Relaxed structures: Ir(001) on InTaO4(010) (wolframite structure)

The metal film is strained to fit the substrate, and the learned potential PET-MAD placed it. DFT then relaxed the substrate's upper half and the film's two nearest planes, with the rest of the film rigid.

The substrate's slab alone (16 In, 64 O and 16 Ta atoms), relaxed in r2SCAN+rVV10:
96
Lattice="-0.2189 9.6596 0 -10.3097 0 0 0 0 28.9571" pbc="T T F"
O -7.448 1.256 5.5
O -2.293 1.256 5.5
O -5.545 3.577 5.501
O -0.39 3.577 5.501
O -7.558 6.086 5.5
O -2.403 6.086 5.5
O -5.654 8.406 5.501
O -0.499 8.406 5.501
In -9.018 0.001 6.025
In -3.864 0.001 6.025
In -9.128 4.831 6.025
In -3.973 4.831 6.025
Ta -6.496 2.417 6.626
Ta -1.342 2.417 6.626
Ta -6.606 7.246 6.626
Ta -1.451 7.246 6.626
O -10.067 1.354 7.151
O -4.913 1.354 7.151
O -8.081 3.478 7.151
O -2.926 3.478 7.151
O -10.177 6.184 7.151
O -5.022 6.184 7.151
O -8.19 8.308 7.151
O -3.035 8.308 7.151
O -7.455 1.372 8.291
O -2.3 1.372 8.291
O -5.54 3.458 8.292
O -0.385 3.458 8.292
O -7.564 6.202 8.291
O -2.409 6.202 8.291
O -5.65 8.288 8.292
O -0.495 8.288 8.292
Ta -9.075 2.415 8.741
Ta -3.92 2.415 8.741
Ta -9.184 7.244 8.741
Ta -4.03 7.244 8.741
In -6.443 0 9.555
In -1.289 0 9.555
In -6.553 4.83 9.555
In -1.398 4.83 9.555
O -9.827 1.162 9.925
O -4.672 1.162 9.925
O -8.325 3.667 9.925
O -3.17 3.667 9.925
O -9.936 5.992 9.925
O -4.782 5.992 9.925
O -8.434 8.497 9.925
O -3.279 8.497 9.925
O -7.25 1.163 11.269
O -2.096 1.163 11.269
O -5.746 3.666 11.269
O -0.591 3.666 11.269
O -7.36 5.993 11.269
O -2.205 5.993 11.269
O -5.856 8.495 11.269
O -0.701 8.495 11.269
In -9.021 -0.001 11.653
In -3.866 -0.001 11.653
In -9.13 4.829 11.653
In -3.976 4.829 11.653
Ta -6.498 2.414 12.454
Ta -1.343 2.414 12.454
Ta -6.608 7.244 12.454
Ta -1.453 7.244 12.454
O -10.036 1.372 12.91
O -4.881 1.372 12.91
O -8.115 3.457 12.91
O -2.96 3.457 12.911
O -10.145 6.201 12.91
O -4.99 6.201 12.91
O -8.225 8.287 12.911
O -3.07 8.287 12.91
O -7.493 1.351 14.045
O -2.338 1.351 14.045
O -5.503 3.478 14.045
O -0.348 3.478 14.045
O -7.602 6.181 14.045
O -2.448 6.181 14.045
O -5.613 8.307 14.045
O -0.458 8.307 14.045
Ta -9.075 2.414 14.574
Ta -3.921 2.414 14.574
Ta -9.185 7.244 14.574
Ta -4.03 7.244 14.574
In -6.443 -0.001 15.172
In -1.288 -0.001 15.172
In -6.553 4.829 15.172
In -1.398 4.829 15.172
O -10.028 1.255 15.699
O -4.873 1.255 15.699
O -8.123 3.574 15.699
O -2.968 3.574 15.699
O -10.137 6.085 15.699
O -4.983 6.085 15.699
O -8.232 8.404 15.699
O -3.078 8.404 15.699

The strained film alone (52 Ir atoms), relaxed in r2SCAN+rVV10:
52
Lattice="-0.2189 9.6596 0 -10.3097 0 0 0 0 28.9571" pbc="T T F"
Ir -0.428 0.078 18.173
Ir -6.789 0.821 18.173
Ir -2.841 1.564 18.173
Ir -9.202 2.307 18.173
Ir -5.253 3.05 18.173
Ir -1.305 3.793 18.173
Ir -7.666 4.536 18.173
Ir -3.718 5.279 18.173
Ir -10.079 6.022 18.173
Ir -6.131 6.765 18.173
Ir -2.182 7.508 18.173
Ir -8.544 8.251 18.173
Ir -4.595 8.994 18.173
Ir -8.763 0.449 19.951
Ir -4.815 1.192 19.951
Ir -0.866 1.935 19.951
Ir -7.227 2.679 19.951
Ir -3.279 3.422 19.951
Ir -9.64 4.165 19.951
Ir -5.692 4.908 19.951
Ir -1.743 5.651 19.951
Ir -8.105 6.394 19.951
Ir -4.156 7.137 19.951
Ir -0.208 7.88 19.951
Ir -6.569 8.623 19.951
Ir -2.621 9.366 19.951
Ir -0.426 0.079 21.853
Ir -6.788 0.822 21.853
Ir -2.839 1.565 21.853
Ir -9.201 2.308 21.853
Ir -5.252 3.051 21.853
Ir -1.304 3.794 21.853
Ir -7.665 4.537 21.853
Ir -3.717 5.28 21.853
Ir -10.078 6.023 21.853
Ir -6.129 6.766 21.853
Ir -2.181 7.509 21.853
Ir -8.542 8.252 21.853
Ir -4.594 8.995 21.853
Ir -8.762 0.45 23.77
Ir -4.814 1.193 23.77
Ir -0.865 1.936 23.77
Ir -7.226 2.679 23.77
Ir -3.278 3.423 23.77
Ir -9.639 4.166 23.77
Ir -5.691 4.909 23.77
Ir -1.742 5.652 23.77
Ir -8.104 6.395 23.77
Ir -4.155 7.138 23.77
Ir -0.207 7.881 23.77
Ir -6.568 8.624 23.77
Ir -2.62 9.367 23.77
